Relaxed crystal structures

La12Co6In (Im-3), relaxed in r2SCAN:
{"group": "Im-3", "cell": {"a": 10.197}, "sites": [["La", "24g", 0, 0.1914, 0.31], ["Co", "12e", 0.1106, 0, 0.5], ["In", "2a", 0, 0, 0]]}

Co3InC (Pm-3m), relaxed in r2SCAN:
{"group": "Pm-3m", "cell": {"a": 3.826}, "sites": [["In", "1a", 0, 0, 0], ["C", "1b", 0.5, 0.5, 0.5], ["Co", "3c", 0, 0.5, 0.5]]}

Co3InC (Pm-3m), relaxed in PBE:
{"group": "Pm-3m", "cell": {"a": 3.832}, "sites": [["In", "1a", 0, 0, 0], ["C", "1b", 0.5, 0.5, 0.5], ["Co", "3c", 0, 0.5, 0.5]]}

Co2MnIn (Fm-3m), relaxed in r2SCAN:
{"group": "Fm-3m", "cell": {"a": 6.039}, "sites": [["Mn", "4a", 0, 0, 0], ["In", "4b", 0.5, 0.5, 0.5], ["Co", "8c", 0.25, 0.25, 0.25]]}

Mn4Co8InGe3 (Pm-3m), relaxed in r2SCAN:
{"group": "Pm-3m", "cell": {"a": 5.75}, "sites": [["In", "1a", 0, 0, 0], ["Ge", "3c", 0, 0.5, 0.5], ["Mn", "1b", 0.5, 0.5, 0.5], ["Mn", "3d", 0.5, 0, 0], ["Co", "8g", 0.2586, 0.2586, 0.2586]]}

Mn2Co4InSb (P4/mmm), relaxed in r2SCAN:
{"group": "P4/mmm", "cell": {"a": 4.207, "c": 5.959}, "sites": [["In", "1a", 0, 0, 0], ["Sb", "1d", 0.5, 0.5, 0.5], ["Mn", "1c", 0.5, 0.5, 0], ["Mn", "1b", 0, 0, 0.5], ["Co", "4i", 0, 0.5, 0.2572]]}

Mn2Co4InSb (P4/mmm), relaxed in PBE:
{"group": "P4/mmm", "cell": {"a": 4.231, "c": 5.996}, "sites": [["In", "1a", 0, 0, 0], ["Sb", "1d", 0.5, 0.5, 0.5], ["Mn", "1c", 0.5, 0.5, 0], ["Mn", "1b", 0, 0, 0.5], ["Co", "4i", 0, 0.5, 0.2574]]}

Co12Pt3In (Im-3m), relaxed in r2SCAN:
{"group": "Im-3m", "cell": {"a": 7.34}, "sites": [["In", "2a", 0, 0, 0], ["Pt", "6b", 0, 0.5, 0.5], ["Co", "24h", 0, 0.2542, 0.2542]]}

Co18In (R-3), relaxed in r2SCAN:
{"group": "R-3", "cell": {"a": 10.988, "c": 6.164}, "sites": [["In", "3a", 0, 0, 0], ["Co", "18f", 0.1073, 0.2728, 0.0023], ["Co", "18f", 0.2046, 0.5215, 0.0117], ["Co", "18f", 0.9452, 0.368, 0.006]]}
